Relaxed structures: R-3c Al2O3(01-12) on P42/mmc PtS(101)

2 cells of Al2O3(01-12) on 2 of PtS(101), with [2-201] along [010]; the film is strained by +4.2% and −3.3% in the plane and +0.0% along its normal. The learned potential PET-MAD placed the film on the substrate, for up to three pairs of terminations. DFT then relaxed up to 6 Å on each side of the interface, with the rest of the substrate held and the rest of the film rigid, and the same atoms of each slab alone.

The interface (40 Al, 60 O, 32 Pt and 32 S atoms), relaxed in r2SCAN+rVV10:
164
Lattice="6.9529 0 0 0 7.0396 0 0 0 53.76" pbc="T T F"
S 0 3.448 6.708
S 3.476 3.448 6.708
Pt 1.737 2.14 7.5
Pt 5.214 2.14 7.5
Pt 0.003 5.553 7.516
Pt 3.479 5.553 7.516
S 0.001 0.762 8.164
S 3.477 0.762 8.164
S 0.002 5.122 9.719
S 3.478 5.122 9.719
Pt 0 0.27 10.438
Pt 3.477 0.27 10.438
Pt 1.74 3.781 10.434
Pt 5.217 3.781 10.434
S 0.002 2.452 11.195
S 3.478 2.452 11.195
S 0 6.826 12.701
S 3.476 6.826 12.701
Pt 0 1.975 13.456
Pt 3.476 1.975 13.456
Pt 1.738 5.495 13.456
Pt 5.215 5.495 13.456
S 0 4.164 14.212
S 3.476 4.164 14.212
S 0 1.503 15.724
S 3.476 1.503 15.724
Pt 1.738 0.172 16.479
Pt 5.215 0.172 16.479
Pt 0 3.692 16.479
Pt 3.476 3.692 16.479
S 0 5.881 17.235
S 3.476 5.881 17.235
S 0 3.22 18.747
S 3.476 3.22 18.747
Pt 1.738 1.889 19.502
Pt 5.215 1.889 19.502
Pt 0 5.409 19.502
Pt 3.476 5.409 19.502
S 0 0.558 20.258
S 3.476 0.558 20.258
S 0 4.937 21.769
S 3.476 4.937 21.769
Pt 0 0.086 22.525
Pt 3.476 0.086 22.525
Pt 1.738 3.606 22.525
Pt 5.215 3.606 22.525
S 0 2.275 23.281
S 3.476 2.275 23.281
S 0.01 6.684 24.821
S 3.492 6.655 24.793
Pt 3.509 1.812 25.524
Pt 6.952 1.848 25.582
Pt 1.746 5.348 25.624
Pt 5.232 5.348 25.629
S 3.491 3.984 26.24
S 0.014 3.993 26.425
S 3.514 1.299 27.76
S 0.032 1.375 27.843
Pt 1.765 6.985 28.326
Pt 3.437 3.503 28.413
Pt 5.244 6.977 28.387
Pt 0.159 3.578 28.671
S 3.448 5.626 29.038
S 0.062 5.758 29.179
O 0.442 3.48 30.887
O 1.685 1.156 31.194
O 5.144 4.687 31.219
O 4.083 0.1 31.256
Al 6.829 5.25 31.454
Al 3.532 5.439 31.462
Al 3.347 1.694 31.619
Al 0.036 1.845 31.566
O 3.107 3.452 32.048
O 1.767 5.561 32.048
O 5.247 2.107 32.1
O 6.634 7.01 32.13
Al 1.494 0.205 32.836
Al 4.968 3.784 32.831
Al 4.972 0.227 32.885
Al 1.529 3.789 32.889
O 6.729 4.487 33.222
O 3.177 0.983 33.335
O 0.763 2.094 33.272
O 4.226 5.559 33.296
O 5.455 0.843 34.581
O 4.403 3.297 34.564
O 1.983 4.368 34.58
O 0.927 6.814 34.562
Al 0.215 1.568 34.944
Al 0.221 5.089 34.934
Al 3.698 1.579 34.964
Al 3.693 5.084 34.959
O 2.036 1.856 35.668
O 6.884 3.238 35.658
O 5.524 5.373 35.653
O 3.411 6.749 35.683
Al 5.237 0.004 36.358
Al 1.761 3.524 36.358
Al 5.228 3.512 36.362
Al 1.752 7.032 36.362
O 6.951 0.727 36.71
O 4.519 1.786 36.71
O 3.474 4.247 36.71
O 1.043 5.306 36.71
O 2.221 0.596 38.059
O 1.175 3.055 38.06
O 5.698 4.115 38.059
O 4.651 6.575 38.06
Al 0.467 1.327 38.409
Al 3.937 1.317 38.412
Al 0.461 4.837 38.412
Al 3.944 4.847 38.409
O 5.763 1.612 39.117
O 3.648 2.987 39.12
O 2.287 5.132 39.117
O 0.172 6.507 39.12
Al 1.991 3.269 39.833
Al 5.477 3.281 39.828
Al 2 6.801 39.828
Al 5.468 6.789 39.833
O 3.714 0.485 40.181
O 1.282 1.544 40.181
O 0.237 4.005 40.181
O 4.759 5.064 40.181
O 5.937 0.353 41.53
O 4.891 2.813 41.53
O 2.461 3.873 41.53
O 1.414 6.333 41.53
Al 0.7 1.074 41.882
Al 4.183 1.084 41.879
Al 0.707 4.604 41.879
Al 4.177 4.594 41.882
O 2.526 1.37 42.588
O 0.411 2.744 42.591
O 6.003 4.889 42.588
O 3.888 6.264 42.591
Al 2.241 3.038 43.295
Al 5.708 3.026 43.3
Al 2.232 6.545 43.3
Al 5.718 6.558 43.295
O 0.474 0.236 43.682
O 5.003 1.305 43.682
O 3.951 3.756 43.682
O 1.527 4.825 43.682
O 2.729 0.086 44.954
O 1.687 2.541 44.955
O 6.206 3.606 44.954
O 5.163 6.06 44.955
Al 0.942 0.821 45.404
Al 4.443 0.837 45.413
Al 4.418 4.341 45.404
Al 0.966 4.357 45.413
O 6.25 1.123 46.182
O 4.14 2.496 46.201
O 2.773 4.643 46.182
O 0.664 6.016 46.201
Al 2.374 2.665 46.684
Al 6.066 2.899 46.678
Al 5.85 6.184 46.684
Al 2.59 6.418 46.678
O 1.879 0.996 47.08
O 0.78 3.4 47.087
O 5.355 4.516 47.08
O 4.256 6.92 47.087

The strained slab of R-3c Al2O3(01-12) alone (40 Al and 60 O atoms), relaxed in r2SCAN+rVV10:
100
Lattice="6.9529 0 0 0 7.0396 0 0 0 30.24" pbc="T T F"
O 4.069 0.095 7.169
O 1.693 1.214 7.161
O 0.593 3.615 7.169
O 5.17 4.733 7.161
Al 3.359 1.717 7.567
Al 0.095 1.946 7.562
Al 6.836 5.237 7.567
Al 3.572 5.466 7.562
O 5.283 2.118 8.049
O 1.806 5.638 8.049
O 3.174 3.492 8.068
O 6.65 7.012 8.068
Al 1.505 0.26 8.83
Al 5.002 0.274 8.839
Al 1.525 3.794 8.839
Al 4.982 3.78 8.829
O 3.216 1.012 9.292
O 0.783 2.074 9.291
O 6.692 4.531 9.292
O 4.26 5.594 9.291
O 5.473 0.859 10.558
O 4.421 3.309 10.557
O 1.996 4.379 10.558
O 0.944 6.828 10.557
Al 3.715 1.587 10.949
Al 0.238 5.107 10.949
Al 0.23 1.576 10.953
Al 3.706 5.096 10.953
O 2.058 1.866 11.662
O 6.902 3.245 11.665
O 5.534 5.386 11.662
O 3.425 6.764 11.665
Al 1.767 0.003 12.356
Al 5.253 0.015 12.351
Al 1.776 3.535 12.351
Al 5.244 3.523 12.356
O 0.013 0.738 12.703
O 4.535 1.797 12.703
O 3.49 4.258 12.703
O 1.059 5.317 12.703
O 2.237 0.607 14.052
O 1.191 3.066 14.053
O 5.714 4.127 14.052
O 4.667 6.586 14.053
Al 0.483 1.338 14.402
Al 3.953 1.328 14.405
Al 0.476 4.848 14.405
Al 3.959 4.858 14.402
O 5.779 1.623 15.111
O 3.664 2.998 15.114
O 2.302 5.143 15.111
O 0.187 6.518 15.114
Al 2.007 3.28 15.826
Al 5.492 3.292 15.822
Al 2.016 6.812 15.822
Al 5.483 6.8 15.826
O 3.729 0.496 16.174
O 1.298 1.555 16.174
O 0.253 4.016 16.174
O 4.775 5.074 16.174
O 5.953 0.364 17.523
O 4.906 2.824 17.523
O 2.477 3.884 17.523
O 1.43 6.343 17.523
Al 0.716 1.085 17.875
Al 4.199 1.095 17.872
Al 0.722 4.615 17.872
Al 4.192 4.605 17.875
O 2.542 1.381 18.581
O 0.427 2.755 18.584
O 6.018 4.9 18.581
O 3.903 6.275 18.584
Al 2.257 3.049 19.289
Al 5.724 3.037 19.293
Al 2.247 6.556 19.293
Al 5.734 6.569 19.289
O 0.49 0.247 19.675
O 5.019 1.316 19.675
O 3.966 3.767 19.675
O 1.542 4.836 19.675
O 2.745 0.097 20.947
O 1.702 2.552 20.948
O 6.222 3.617 20.947
O 5.179 6.071 20.948
Al 0.957 0.832 21.397
Al 4.458 0.848 21.406
Al 0.982 4.368 21.406
Al 4.434 4.352 21.397
O 6.266 1.134 22.175
O 4.156 2.507 22.194
O 2.789 4.654 22.175
O 0.679 6.027 22.194
Al 2.39 2.676 22.677
Al 6.082 2.91 22.671
Al 5.866 6.195 22.677
Al 2.606 6.429 22.671
O 1.895 1.007 23.073
O 0.795 3.411 23.08
O 5.371 4.527 23.073
O 4.272 6.931 23.08
